Relaxed surfaces of Zr3Be2Si2Pb2 (P-3m1)

Miller indices refer to the conventional cell with roughly a = 3.6 Å, c = 14.7 Å. A slab's termination, or an adsorbate's site, needn't be the most stable one. Unless it was free, the lattice is the bulk crystal's, which may come from another functional.

A (0001) slab (2 Be, 2 Pb, 2 Si and 3 Zr atoms), relaxed in r2SCAN:
9
Lattice="3.6876 0 0 -1.8438 3.1936 0 0 0 26.9029" pbc="T T F"
Pb 1.844 1.065 7.341
Zr 0 0 9.877
Be 1.844 1.065 11.625
Si 0 2.129 11.609
Zr 0 0 13.451
Si 1.844 1.065 15.294
Be 0 2.129 15.278
Zr 0 0 17.026
Pb 0 2.129 19.562

A (11-20) slab (12 Be, 12 Pb, 12 Si and 18 Zr atoms), relaxed in r2SCAN:
54
Lattice="6.3872 0 0 0 14.5369 0 0 0 24.2191" pbc="T T F"
Si 4.285 1.771 7.334
Si 2.102 12.766 7.334
Be 2.066 1.809 7.378
Be 4.321 12.728 7.378
Zr 0 0 7.531
Zr 6.351 3.436 7.634
Zr 0.036 11.101 7.634
Pb 1.62 5.865 8.282
Pb 4.767 8.672 8.282
Pb 4.915 5.793 9.011
Pb 1.472 8.744 9.011
Zr 3.194 0 9.274
Si 1.07 1.733 9.297
Be 5.29 1.77 9.295
Zr 3.18 3.427 9.265
Zr 3.207 11.11 9.265
Be 1.097 12.767 9.295
Si 5.317 12.804 9.297
Zr 6.361 3.503 11.111
Zr 0.026 11.034 11.111
Zr 0 0 11.203
Be 2.107 1.809 11.177
Si 4.247 1.798 11.181
Si 2.141 12.739 11.181
Be 4.28 12.728 11.177
Pb 1.809 5.852 11.655
Pb 4.578 8.685 11.655
Pb 5.003 5.852 12.564
Pb 1.385 8.685 12.564
Zr 3.194 0 13.016
Si 1.053 1.798 13.038
Be 5.301 1.809 13.042
Be 1.086 12.728 13.042
Si 5.334 12.739 13.038
Zr 3.168 3.503 13.108
Zr 3.219 11.034 13.108
Zr 0 0 14.945
Si 4.264 1.733 14.922
Be 2.097 1.77 14.924
Si 2.124 12.804 14.922
Be 4.291 12.767 14.924
Zr 6.374 3.427 14.954
Zr 0.013 11.11 14.954
Pb 1.722 5.793 15.208
Pb 4.665 8.744 15.208
Pb 4.814 5.865 15.937
Pb 1.573 8.672 15.937
Zr 3.158 3.436 16.585
Zr 3.23 11.101 16.585
Zr 3.194 0 16.688
Be 5.26 1.809 16.841
Be 1.128 12.728 16.841
Si 1.092 1.771 16.885
Si 5.296 12.766 16.885

A (11-20) slab (18 Be, 18 Pb, 18 Si and 27 Zr atoms), relaxed in r2SCAN:
81
Lattice="6.3872 0 0 0 14.5369 0 0 0 29.7505" pbc="T T F"
Si 4.286 1.779 7.335
Si 2.101 12.758 7.335
Be 2.071 1.808 7.378
Be 4.317 12.729 7.378
Zr 0 0 7.543
Zr 6.361 3.433 7.61
Zr 0.026 11.104 7.61
Pb 1.676 5.895 8.124
Pb 4.711 8.642 8.124
Pb 5.002 5.807 9.122
Pb 1.385 8.729 9.122
Zr 3.194 0 9.278
Si 1.07 1.749 9.298
Be 5.299 1.781 9.29
Zr 3.183 3.442 9.264
Zr 3.205 11.095 9.264
Be 1.088 12.756 9.29
Si 5.317 12.787 9.298
Zr 6.382 3.546 11.128
Zr 0.005 10.991 11.128
Zr 0 0 11.2
Be 2.118 1.818 11.164
Si 4.256 1.815 11.165
Si 2.131 12.722 11.165
Be 4.269 12.719 11.164
Pb 2.11 5.95 11.382
Pb 4.277 8.587 11.382
Zr 3.194 0 13.027
Si 1.06 1.827 13.019
Be 5.318 1.833 13.019
Zr 3.189 3.523 13.04
Pb 5.324 5.935 12.997
Pb 1.063 8.602 12.997
Zr 3.199 11.014 13.04
Be 1.069 12.704 13.019
Si 5.327 12.71 13.019
Zr 0 0 14.875
Be 2.123 1.826 14.875
Si 4.261 1.816 14.875
Zr 0 3.541 14.875
Pb 2.108 5.96 14.875
Pb 4.279 8.577 14.875
Zr 0 10.995 14.875
Si 2.126 12.721 14.875
Be 4.264 12.711 14.875
Zr 3.194 0 16.723
Si 1.06 1.827 16.731
Be 5.318 1.833 16.732
Zr 3.189 3.523 16.71
Zr 3.199 11.014 16.71
Be 1.069 12.704 16.732
Si 5.327 12.71 16.731
Pb 5.324 5.935 16.753
Pb 1.063 8.602 16.753
Pb 2.11 5.95 18.369
Pb 4.277 8.587 18.369
Zr 0 0 18.551
Be 2.118 1.818 18.586
Si 4.256 1.815 18.586
Zr 6.382 3.546 18.623
Zr 0.005 10.991 18.623
Si 2.131 12.722 18.586
Be 4.269 12.719 18.586
Zr 3.194 0 20.472
Si 1.07 1.749 20.452
Be 5.299 1.781 20.461
Zr 3.183 3.442 20.486
Zr 3.205 11.095 20.486
Be 1.088 12.756 20.461
Si 5.317 12.787 20.452
Pb 5.002 5.807 20.628
Pb 1.385 8.729 20.628
Pb 1.676 5.895 21.627
Pb 4.711 8.642 21.627
Zr 6.361 3.433 22.14
Zr 0.026 11.104 22.14
Zr 0 0 22.207
Be 2.071 1.808 22.373
Si 4.286 1.779 22.415
Be 4.317 12.729 22.373
Si 2.101 12.758 22.415

A (11-23) slab (14 Be, 14 Pb, 14 Si and 21 Zr atoms), relaxed in r2SCAN:
63
Lattice="6.3872 0 0 3.1936 15.5537 0 0 0 29.5727" pbc="T T F"
Pb 1.664 7.204 8.441
Zr 3.295 9.689 8.548
Si 5.276 11.448 8.851
Be 7.5 11.352 8.863
Pb 4.578 6.548 9.413
Zr 3.176 13.027 9.728
Zr 6.326 9.149 10.036
Si 7.466 14.781 10.194
Be 5.25 14.789 10.258
Be 4.268 10.731 10.675
Si 8.495 10.731 10.67
Zr 6.341 0.647 11.069
Pb 7.559 5.926 11.135
Zr 6.382 12.385 11.303
Zr 3.165 8.412 11.704
Si 4.253 14.006 12.007
Be 8.479 14.029 11.999
Pb 1.857 2.86 12.099
Si 5.308 10.006 12.396
Be 7.448 9.984 12.379
Zr 3.189 0.036 12.627
Pb 4.258 5.383 12.554
Zr 3.185 11.661 13.086
Zr 6.373 7.698 13.447
Pb 5.216 2.284 13.511
Be 5.301 13.347 13.748
Si 7.436 13.333 13.742
Si 2.124 9.282 14.095
Be 4.264 9.284 14.106
Pb 1.191 4.829 14.412
Zr 3.156 14.897 14.395
Zr 6.387 10.964 14.786
Pb 2.003 1.544 15.161
Zr 3.231 7.031 15.178
Si 4.263 12.646 15.478
Be 8.511 12.644 15.467
Si 5.338 8.595 15.831
Be 7.474 8.58 15.825
Pb 4.365 4.09 16.062
Zr 6.401 14.229 16.125
Zr 3.202 10.266 16.487
Zr 6.392 6.337 16.946
Pb 5.323 0.991 17.019
Be 5.326 11.943 17.194
Si 7.466 11.921 17.177
Pb 1.337 3.513 17.474
Si 2.134 7.922 17.566
Be 4.295 7.899 17.573
Zr 3.222 13.515 17.868
Zr 6.392 9.542 18.27
Pb 2.022 0.447 18.438
Zr 3.24 5.727 18.504
Si 4.279 11.196 18.903
Be 8.506 11.196 18.898
Be 7.524 7.138 19.315
Si 5.309 7.146 19.379
Zr 6.448 12.778 19.537
Zr 3.211 8.9 19.845
Pb 8.196 15.38 20.16
Si 7.499 10.479 20.721
Be 5.275 10.575 20.71
Zr 3.093 12.238 21.024
Pb 4.723 14.723 21.132

A (11-23) slab (20 Be, 20 Pb, 20 Si and 30 Zr atoms), relaxed in r2SCAN:
90
Lattice="6.3872 0 0 3.1936 15.5537 0 0 0 34.7426" pbc="T T F"
Pb 1.68 7.072 8.567
Zr 3.289 9.581 8.591
Si 5.269 11.367 8.843
Be 7.496 11.272 8.86
Pb 4.618 6.501 9.461
Zr 3.182 12.97 9.698
Zr 6.34 9.099 10.064
Si 7.48 14.737 10.143
Be 5.258 14.749 10.195
Be 4.27 10.686 10.681
Si 8.499 10.695 10.674
Zr 6.355 0.622 11.006
Pb 1.202 5.855 11.303
Zr 6.388 12.355 11.277
Zr 3.167 8.388 11.741
Si 4.26 13.981 11.951
Be 8.486 14.012 11.956
Pb 1.811 2.79 12.191
Si 5.312 9.994 12.411
Be 7.447 9.974 12.394
Zr 3.182 0.026 12.553
Pb 4.303 5.41 12.598
Zr 3.183 11.659 13.081
Pb 5.144 2.298 13.341
Zr 6.372 7.697 13.489
Si 7.443 13.348 13.707
Be 5.309 13.354 13.709
Si 2.121 9.295 14.118
Be 4.255 9.294 14.122
Zr 3.19 14.94 14.317
Pb 1.189 4.7 14.623
Zr 6.385 10.988 14.792
Zr 3.209 7.031 15.213
Pb 2.105 1.539 15.372
Si 4.253 12.682 15.441
Be 8.507 12.693 15.445
Si 5.324 8.621 15.845
Be 7.455 8.612 15.844
Pb 4.328 4.12 15.974
Zr 6.378 14.265 16.068
Zr 3.189 10.316 16.515
Pb 5.289 1.022 16.795
Zr 6.382 6.352 16.946
Be 5.317 12.016 17.173
Si 7.451 12.015 17.174
Si 2.13 7.945 17.569
Be 4.263 7.944 17.569
Zr 3.199 13.608 17.796
Pb 1.098 3.384 17.947
Zr 6.391 9.644 18.227
Zr 3.203 5.695 18.674
Pb 2.059 0.286 18.768
Si 4.257 11.339 18.897
Be 8.513 11.348 18.899
Si 5.327 7.278 19.301
Be 7.461 7.267 19.297
Pb 4.283 2.868 19.371
Zr 6.371 12.929 19.529
Zr 3.195 8.973 19.95
Pb 8.391 15.26 20.119
Zr 6.391 5.02 20.426
Be 5.326 10.666 20.62
Si 7.459 10.666 20.625
Si 2.138 6.612 21.036
Be 4.272 6.606 21.033
Zr 3.209 12.263 21.253
Pb 1.243 2.108 21.401
Zr 6.398 8.302 21.661
Pb 5.277 14.55 22.145
Zr 3.205 4.381 22.19
Be 2.133 9.986 22.348
Si 4.269 9.966 22.332
Pb 4.576 1.617 22.551
Be 7.482 5.948 22.787
Si 5.321 5.979 22.791
Zr 6.414 11.573 23.001
Pb 8.379 14.105 23.439
Zr 3.193 7.605 23.466
Zr 6.419 3.784 23.736
Be 5.311 9.274 24.062
Si 7.469 9.265 24.068
Be 4.322 5.211 24.547
Si 2.101 5.224 24.6
Zr 3.241 10.861 24.679
Zr 6.399 6.99 25.045
Pb 4.962 13.459 25.282
Si 4.312 8.593 25.9
Be 2.085 8.688 25.883
Zr 6.292 10.379 26.152
Pb 7.9 12.888 26.175

A (11-22) slab (12 Be, 12 Pb, 12 Si and 18 Zr atoms), relaxed in r2SCAN:
54
Lattice="6.3872 0 0 0 14.9973 0 0 0 26.8628" pbc="T T F"
Zr 3.212 9.914 8.438
Be 1.114 11.652 8.449
Si 5.267 11.67 8.4
Pb 1.617 7.259 8.834
Zr 3.193 13.405 8.969
Si 1.102 0.219 9.113
Be 5.261 0.248 9.168
Pb 4.624 7.275 9.476
Zr 3.165 1.812 9.767
Zr 0.012 9.677 9.963
Be 4.286 11.312 10.329
Si 2.12 11.355 10.342
Pb 4.892 4.268 10.607
Zr 6.382 13.08 10.651
Be 2.089 14.826 11.035
Si 4.258 14.784 11.029
Zr 6.355 1.497 11.312
Pb 1.79 3.881 11.414
Zr 3.211 9.243 11.748
Pb 1.455 6.777 11.978
Be 1.084 10.906 12.164
Si 5.333 10.92 12.162
Zr 3.191 12.687 12.544
Pb 4.642 6.544 12.753
Si 1.045 14.475 12.877
Be 5.299 14.479 12.879
Zr 3.17 1.147 13.182
Zr 0.024 8.864 13.681
Si 2.149 10.532 13.985
Be 4.282 10.529 13.983
Pb 4.939 3.466 14.109
Zr 0.002 12.321 14.319
Be 2.11 14.102 14.698
Si 4.247 14.088 14.701
Pb 1.739 3.233 14.885
Zr 6.369 0.767 15.115
Pb 1.404 6.129 15.449
Zr 3.226 8.513 15.551
Be 1.104 10.181 15.828
Si 5.322 10.224 15.834
Zr 3.199 11.928 16.211
Pb 4.689 5.743 16.256
Si 1.074 13.652 16.521
Be 5.295 13.696 16.534
Zr 3.182 0.334 16.9
Zr 0.028 8.199 17.096
Pb 4.957 2.735 17.387
Si 2.091 9.792 17.75
Be 4.32 9.763 17.695
Zr 0.001 11.603 17.894
Pb 1.576 2.751 18.028
Zr 6.368 0.097 18.425
Be 2.079 13.356 18.413
Si 4.313 13.338 18.463

A (11-22) slab (18 Be, 18 Pb, 18 Si and 27 Zr atoms), relaxed in r2SCAN:
81
Lattice="6.3872 0 0 0 14.9973 0 0 0 32.2244" pbc="T T F"
Zr 3.233 10.23 8.287
Be 1.117 11.919 8.392
Si 5.275 11.967 8.366
Pb 1.667 7.653 8.498
Zr 3.19 13.662 9.024
Si 1.092 0.462 9.257
Be 5.262 0.489 9.314
Pb 4.585 7.366 9.505
Zr 6.372 9.874 9.821
Zr 3.163 1.993 9.932
Si 2.111 11.535 10.273
Be 4.272 11.5 10.266
Zr 6.384 13.241 10.677
Pb 5.008 4.338 10.762
Be 2.101 14.966 11.147
Si 4.261 14.936 11.152
Pb 1.216 6.87 11.419
Zr 6.378 1.599 11.547
Zr 3.173 9.355 11.592
Pb 2.021 3.892 12.132
Be 1.066 10.999 12.062
Si 5.318 11.015 12.068
Zr 3.189 12.754 12.547
Pb 4.335 6.542 12.888
Si 1.06 14.51 12.965
Be 5.312 14.517 12.97
Zr 3.194 1.169 13.394
Zr 0.004 8.879 13.435
Si 2.13 10.529 13.858
Be 4.261 10.521 13.857
Pb 5.326 3.468 14.086
Zr 6.386 12.288 14.323
Pb 1.091 6.003 14.762
Si 4.254 14.049 14.772
Be 2.123 14.061 14.772
Zr 6.385 0.691 15.202
Zr 3.193 8.394 15.218
Be 1.07 10.056 15.655
Si 5.319 10.06 15.655
Pb 2.109 3.042 15.763
Zr 3.194 11.824 16.112
Pb 4.278 5.608 16.461
Si 1.068 13.587 16.57
Be 5.317 13.591 16.57
Zr 3.194 0.256 17.007
Zr 0.002 7.959 17.022
Pb 5.296 2.647 17.462
Si 2.133 9.599 17.452
Be 4.264 9.586 17.453
Zr 0.001 11.359 17.902
Pb 1.061 5.182 18.138
Be 2.126 13.127 18.367
Si 4.257 13.118 18.367
Zr 3.193 7.481 18.83
Zr 6.384 14.768 18.789
Pb 2.052 2.108 19.336
Be 1.075 9.13 19.254
Si 5.328 9.138 19.259
Zr 3.198 10.894 19.677
Pb 4.366 4.759 20.093
Si 1.069 12.633 20.156
Be 5.321 12.648 20.162
Zr 3.214 14.293 20.632
Zr 0.01 7.051 20.677
Pb 5.171 1.78 20.805
Si 2.126 8.712 21.073
Be 4.286 8.682 21.077
Pb 1.379 4.312 21.462
Zr 0.004 10.407 21.547
Be 2.115 12.148 21.959
Si 4.277 12.113 21.952
Zr 3.224 6.657 22.293
Zr 0.015 13.773 22.403
Pb 1.802 1.284 22.72
Be 1.125 8.161 22.911
Si 5.295 8.188 22.968
Zr 3.198 9.986 23.2
Pb 4.72 0.997 23.727
Be 5.27 11.729 23.833
Si 1.112 11.681 23.858
Zr 3.154 13.417 23.937

A (22-43) slab (24 Be, 24 Pb, 24 Si and 36 Zr atoms), relaxed in r2SCAN with the first 43 atoms held:
108
Lattice="6.3872 0 0 3.1936 29.5953 0 0 0 26.736" pbc="T T F"
Si 1.065 0.756 11.219
Be 5.323 0.767 11.221
Si 2.129 11.801 11.443
Be 4.258 11.791 11.442
Zr 3.194 2.442 11.54
Pb 7.452 22.37 11.577
Zr 6.387 13.592 11.784
Pb 5.323 4.813 11.991
Zr 3.194 24.741 12.028
Be 2.129 15.392 12.127
Si 4.258 15.382 12.125
Si 5.323 26.427 12.349
Be 7.452 26.416 12.347
Zr 6.387 17.068 12.445
Pb 1.065 7.4 12.483
Zr 3.194 28.217 12.69
Zr 3.194 9.771 12.934
Pb 2.129 19.438 12.896
Be 2.129 0.422 13.032
Si 4.258 0.412 13.03
Be 7.452 11.446 13.253
Si 5.323 11.457 13.255
Zr 6.387 2.098 13.351
Pb 4.258 22.026 13.389
Zr 3.194 13.247 13.595
Pb 2.129 4.468 13.802
Zr 6.387 24.396 13.84
Be 5.323 15.047 13.938
Si 7.452 15.037 13.936
Be 4.258 26.072 14.158
Si 8.516 26.082 14.16
Pb 4.258 7.056 14.294
Zr 3.194 16.723 14.257
Zr 6.387 27.872 14.501
Zr 6.387 9.426 14.745
Pb 5.323 19.093 14.708
Si 1.065 0.067 14.842
Be 5.323 0.077 14.844
Si 2.129 11.112 15.066
Be 4.258 11.102 15.064
Zr 3.194 1.753 15.162
Pb 7.452 21.681 15.2
Zr 6.387 12.902 15.407
Be 4.291 12.305 7.724
Si 2.053 12.388 7.684
Zr 6.424 10.615 7.85
Zr 6.389 14.205 8.252
Si 4.291 16.006 8.33
Be 2.07 16.066 8.389
Pb 7.886 22.923 8.446
Zr 3.23 25.448 8.58
Be 7.507 27.11 8.628
Si 5.283 27.162 8.591
Zr 6.345 17.61 8.887
Pb 1.172 7.972 9.095
Zr 3.194 28.913 9.174
Si 4.297 1.141 9.303
Zr 3.156 10.46 9.347
Be 2.083 1.2 9.366
Pb 8.188 19.997 9.488
Be 7.46 12.15 9.63
Si 5.3 12.167 9.628
Pb 4.426 22.777 9.819
Zr 6.359 2.734 9.883
Zr 3.189 13.911 9.886
Zr 6.37 25.146 10.165
Be 5.297 15.686 10.265
Si 7.464 15.671 10.272
Pb 1.943 5.121 10.443
Pb 4.325 7.757 10.52
Zr 3.196 17.367 10.508
Be 4.278 26.808 10.517
Si 8.499 26.824 10.527
Pb 5.096 19.785 10.777
Zr 6.388 28.595 10.816
Zr 6.378 10.119 11.134
Pb 5.231 4.147 15.371
Zr 3.166 24.076 15.728
Be 2.113 14.664 15.761
Si 4.275 14.653 15.753
Si 5.302 25.773 16.004
Be 7.468 25.758 16.009
Pb 1.358 6.71 16.128
Zr 6.416 16.325 16.114
Zr 3.191 27.52 16.385
Zr 3.243 9.158 16.477
Pb 8.375 18.719 16.458
Be 5.302 29.3 16.675
Si 7.468 29.276 16.664
Pb 4.471 21.457 16.791
Be 7.495 10.723 16.932
Zr 6.399 1.376 17.006
Si 5.296 10.78 16.986
Zr 3.194 12.574 17.103
Pb 1.871 3.78 17.305
Zr 6.421 23.8 17.343
Pb 4.74 6.658 17.528
Be 5.272 14.368 17.648
Si 7.493 14.301 17.683
Zr 3.158 16.021 17.702
Pb 4.925 18.552 17.826
Be 4.305 25.331 17.869
Si 8.474 25.403 17.937
Zr 6.382 27.214 18.036
Pb 4.818 3.692 18.524
Zr 3.166 1.11 18.571
Si 4.302 28.985 18.606
Be 8.463 29.017 18.563

A (22-43) slab (24 Be, 24 Pb, 24 Si and 36 Zr atoms), relaxed in r2SCAN with the first 46 atoms held:
108
Lattice="6.3872 0 0 3.1936 29.5953 0 0 0 27.187" pbc="T T F"
Zr 3.194 28.217 11.329
Pb 2.129 19.438 11.536
Zr 3.194 9.771 11.574
Be 2.129 0.422 11.672
Si 4.258 0.412 11.67
Be 7.452 11.446 11.892
Si 5.323 11.457 11.894
Zr 6.387 2.098 11.991
Pb 4.258 22.026 12.028
Zr 3.194 13.247 12.235
Pb 2.129 4.468 12.442
Zr 6.387 24.396 12.479
Be 5.323 15.047 12.578
Si 7.452 15.037 12.576
Be 4.258 26.072 12.798
Si 8.516 26.082 12.8
Pb 4.258 7.056 12.934
Zr 3.194 16.723 12.896
Zr 6.387 27.872 13.141
Pb 5.323 19.093 13.347
Zr 6.387 9.426 13.385
Si 1.065 0.067 13.481
Be 5.323 0.077 13.483
Si 2.129 11.112 13.706
Be 4.258 11.102 13.704
Zr 3.194 1.753 13.802
Pb 7.452 21.681 13.84
Zr 6.387 12.902 14.046
Pb 5.323 4.123 14.253
Zr 3.194 24.051 14.291
Be 2.129 14.703 14.389
Si 4.258 14.692 14.387
Si 5.323 25.738 14.611
Be 7.452 25.727 14.609
Pb 1.065 6.711 14.745
Zr 6.387 16.379 14.708
Zr 3.194 27.528 14.952
Zr 3.194 9.081 15.196
Pb 2.129 18.749 15.159
Be 5.323 29.328 15.295
Si 7.452 29.318 15.293
Si 5.323 10.768 15.517
Be 7.452 10.757 15.515
Zr 6.387 1.409 15.613
Pb 4.258 21.336 15.651
Zr 3.194 12.558 15.858
Zr 3.244 10.493 8.122
Si 5.29 12.207 8.14
Be 7.513 12.153 8.167
Pb 1.605 7.972 8.367
Zr 3.192 13.93 8.703
Si 7.491 15.737 8.806
Be 5.276 15.792 8.871
Pb 4.67 22.582 8.893
Zr 6.421 25.109 9.028
Be 4.308 26.766 9.09
Si 8.476 26.822 9.054
Zr 3.163 17.33 9.398
Pb 4.501 7.697 9.474
Zr 6.386 28.56 9.633
Zr 6.357 10.183 9.72
Si 1.091 0.773 9.761
Be 5.274 0.833 9.813
Pb 5.11 19.676 9.933
Be 4.278 11.836 10.063
Si 2.113 11.857 10.072
Zr 3.157 2.367 10.32
Pb 7.592 22.404 10.279
Zr 6.393 13.617 10.368
Zr 3.167 24.795 10.622
Be 2.111 15.373 10.731
Si 4.277 15.354 10.737
Pb 5.068 4.775 10.899
Zr 6.41 17.051 11.015
Si 5.305 26.471 10.983
Be 7.468 26.459 10.973
Pb 1.171 7.337 11.336
Pb 2.022 3.843 15.851
Be 5.306 14.316 16.214
Si 7.469 14.303 16.204
Zr 6.365 23.724 16.172
Pb 4.512 6.404 16.288
Be 4.276 25.401 16.456
Si 8.498 25.421 16.45
Zr 3.22 15.979 16.565
Zr 6.381 27.158 16.819
Zr 6.424 8.813 16.867
Pb 5.182 18.371 16.908
Si 4.274 28.917 17.115
Be 8.496 28.938 17.124
Pb 7.665 21.099 17.254
Be 4.307 10.346 17.374
Si 2.102 10.407 17.426
Zr 3.224 0.996 17.467
Zr 6.388 12.214 17.554
Pb 5.079 3.483 17.713
Zr 3.224 23.445 17.789
Be 2.079 14.009 18.097
Si 4.298 13.952 18.133
Zr 6.353 15.666 18.159
Pb 8.104 18.193 18.294
Be 7.498 24.982 18.316
Si 5.283 25.038 18.381
Zr 3.195 26.845 18.484
Pb 1.589 3.207 18.82
Be 5.262 28.622 19.02
Si 7.485 28.568 19.047
Zr 6.336 0.686 19.065

A (11-21) slab (12 Be, 12 Pb, 12 Si and 18 Zr atoms), relaxed in r2SCAN with the first 20 atoms held:
54
Lattice="6.3872 0 0 3.1936 14.6534 0 0 0 25.6435" pbc="T T F"
Pb 5.323 5.208 10.827
Pb 7.452 7.821 11.158
Zr 3.194 10.215 11.462
Si 5.323 11.918 11.678
Be 7.452 11.907 11.677
Zr 3.194 13.725 11.907
Be 2.129 0.89 12.138
Si 4.258 0.88 12.136
Zr 6.387 2.583 12.352
Pb 2.129 4.976 12.656
Pb 4.258 7.589 12.987
Zr 6.387 9.983 13.291
Be 4.258 11.675 13.506
Si 8.516 11.686 13.507
Zr 6.387 13.493 13.736
Si 1.065 0.648 13.966
Be 5.323 0.658 13.967
Zr 3.194 2.351 14.182
Pb 5.323 4.744 14.485
Pb 7.452 7.357 14.817
Be 7.506 12.338 7.92
Si 5.282 12.396 7.88
Pb 7.861 8.165 7.995
Zr 3.229 10.687 7.977
Si 4.298 1.332 8.331
Zr 3.194 14.174 8.341
Be 2.081 1.401 8.39
Zr 6.354 2.963 8.818
Pb 1.917 5.335 9.215
Pb 4.399 8.079 9.394
Zr 6.364 10.489 9.585
Be 4.278 12.172 9.825
Si 8.5 12.189 9.834
Zr 6.391 13.966 10.009
Si 1.083 1.076 10.279
Be 5.305 1.095 10.274
Zr 3.216 2.788 10.449
Zr 3.171 9.777 15.194
Si 5.304 11.489 15.365
Be 7.469 11.47 15.37
Zr 3.19 13.252 15.634
Be 2.109 0.394 15.819
Si 4.275 0.376 15.81
Zr 6.411 2.076 16.058
Pb 1.988 4.487 16.249
Pb 4.47 7.23 16.429
Zr 6.42 9.603 16.825
Be 4.306 11.165 17.254
Si 8.476 11.234 17.313
Zr 6.386 13.045 17.302
Pb 4.914 4.4 17.648
Be 5.269 0.227 17.723
Zr 3.158 1.878 17.667
Si 1.105 0.169 17.764

A (22-41) slab (24 Be, 24 Pb, 24 Si and 36 Zr atoms), relaxed in r2SCAN with the first 40 atoms held:
108
Lattice="6.3872 0 0 3.1936 29.1322 0 0 0 25.874" pbc="T T F"
Zr 3.194 3.182 10.861
Pb 5.323 5.589 11.014
Pb 1.065 8.218 11.18
Zr 3.194 10.626 11.333
Si 5.323 12.339 11.442
Be 7.452 12.329 11.441
Zr 3.194 14.158 11.557
Be 5.323 15.987 11.673
Si 7.452 15.976 11.672
Zr 3.194 17.689 11.781
Pb 5.323 20.097 11.934
Pb 7.452 22.726 12.1
Zr 3.194 25.134 12.253
Si 5.323 26.847 12.362
Be 7.452 26.836 12.361
Zr 3.194 28.665 12.477
Be 2.129 1.362 12.593
Si 4.258 1.352 12.592
Zr 6.387 3.065 12.701
Pb 2.129 5.473 12.854
Pb 4.258 8.101 13.02
Zr 6.387 10.509 13.173
Si 2.129 12.222 13.282
Be 4.258 12.212 13.281
Zr 6.387 14.041 13.397
Be 2.129 15.87 13.513
Si 4.258 15.859 13.512
Zr 6.387 17.573 13.621
Pb 8.516 19.98 13.774
Pb 4.258 22.609 13.94
Zr 6.387 25.017 14.093
Be 4.258 26.72 14.201
Si 8.516 26.73 14.202
Zr 6.387 28.549 14.317
Si 1.065 1.235 14.432
Be 5.323 1.246 14.433
Zr 3.194 2.948 14.541
Pb 5.323 5.356 14.694
Pb 1.065 7.985 14.86
Zr 3.194 10.393 15.013
Si 5.281 12.57 7.62
Be 7.503 12.505 7.665
Zr 3.229 10.869 7.826
Si 7.487 16.152 7.84
Be 5.268 16.195 7.891
Pb 1.468 8.36 7.998
Zr 3.188 14.355 7.958
Zr 3.175 17.798 8.204
Si 5.286 27.157 8.537
Be 7.504 27.117 8.583
Pb 4.933 20.221 8.721
Zr 3.21 25.484 8.687
Si 4.283 1.607 8.782
Be 2.077 1.675 8.835
Pb 7.835 23.016 8.894
Zr 3.193 28.934 8.89
Zr 6.348 3.245 9.16
Pb 1.926 5.621 9.403
Pb 4.394 8.361 9.407
Zr 6.36 10.776 9.444
Si 2.111 12.484 9.585
Be 4.275 12.468 9.576
Zr 6.391 14.258 9.655
Si 4.269 16.024 9.805
Be 2.108 16.058 9.795
Pb 8.205 20.119 9.828
Zr 6.385 17.715 9.858
Pb 4.56 22.978 10.017
Zr 6.387 25.352 10.345
Be 4.278 27.005 10.49
Si 8.503 27.034 10.504
Zr 6.384 28.814 10.579
Si 1.077 1.452 10.735
Be 5.299 1.474 10.726
Si 5.31 12.123 15.139
Be 7.476 12.1 15.148
Zr 3.197 13.892 15.295
Be 5.303 15.701 15.384
Si 7.465 15.672 15.37
Zr 3.194 17.355 15.529
Pb 5.021 19.729 15.857
Pb 7.763 22.588 16.046
Zr 3.196 24.992 16.016
Be 7.473 26.648 16.079
Si 5.312 26.682 16.069
Zr 3.19 28.449 16.219
Be 2.112 1.106 16.298
Si 4.276 1.09 16.289
Zr 6.415 2.798 16.43
Pb 1.993 5.213 16.467
Pb 4.462 7.953 16.471
Zr 6.427 10.329 16.714
Be 4.31 11.899 17.039
Zr 6.388 13.773 16.984
Pb 8.133 19.691 16.98
Si 2.105 11.967 17.092
Zr 6.371 17.222 17.187
Pb 4.647 22.485 17.153
Si 4.295 15.55 17.337
Be 2.077 15.589 17.291
Zr 6.406 24.909 17.67
Pb 4.919 5.214 17.876
Zr 6.393 28.351 17.916
Zr 3.158 2.706 18.048
Be 4.313 26.512 17.983
Si 8.481 26.554 18.034
Be 5.271 1.069 18.209
Si 1.106 1.004 18.254

A (11-23) slab (14 Be, 14 Pb, 14 Si and 21 Zr atoms), relaxed in r2SCAN with the first 23 atoms held:
63
Lattice="6.3872 0 0 3.1936 15.5537 0 0 0 27.8566" pbc="T T F"
Zr 6.387 0.684 11.74
Pb 7.452 6.057 11.812
Zr 6.387 12.275 12.205
Pb 2.129 2.939 12.598
Zr 3.194 8.312 12.67
Si 4.258 13.978 12.853
Be 8.516 13.988 12.857
Si 5.323 9.916 13.28
Be 7.452 9.906 13.277
Zr 3.194 0.029 13.464
Pb 4.258 5.401 13.535
Zr 3.194 11.619 13.928
Pb 5.323 2.284 14.322
Zr 6.387 7.656 14.393
Be 5.323 13.332 14.58
Si 7.452 13.322 14.576
Si 2.129 9.261 15.004
Be 4.258 9.251 15
Zr 3.194 14.927 15.187
Pb 1.065 4.746 15.258
Zr 6.387 10.964 15.652
Pb 2.129 1.628 16.045
Zr 3.194 7.001 16.116
Zr 6.432 10.104 7.791
Be 4.292 11.758 7.993
Si 8.442 11.872 7.974
Pb 7.513 7.246 8.573
Zr 6.384 13.542 8.852
Zr 3.151 9.655 9.264
Si 4.289 15.333 9.274
Be 8.469 15.356 9.334
Pb 2.283 4.252 9.464
Si 5.298 11.274 9.835
Be 7.458 11.266 9.838
Pb 4.226 6.743 10.04
Zr 3.156 1.27 10.088
Zr 3.188 12.955 10.409
Zr 6.361 8.987 10.946
Pb 5.214 3.493 11.089
Be 5.297 14.644 11.096
Si 7.462 14.624 11.093
Be 4.255 10.594 11.565
Si 8.51 10.597 11.566
Si 4.265 12.642 16.291
Be 8.52 12.645 16.291
Pb 4.367 4.192 16.768
Si 5.313 8.615 16.764
Be 7.477 8.595 16.761
Zr 6.413 14.252 16.911
Zr 3.199 10.284 17.448
Pb 5.355 0.942 17.816
Zr 6.425 6.415 17.769
Be 5.317 11.973 18.019
Si 7.477 11.965 18.022
Pb 0.911 3.433 18.393
Be 4.306 7.883 18.523
Si 2.098 7.906 18.583
Zr 3.236 13.583 18.592
Zr 6.39 9.697 19.005
Pb 2.068 0.439 19.284
Si 4.332 11.367 19.883
Be 8.483 11.481 19.863
Zr 6.342 13.135 20.065
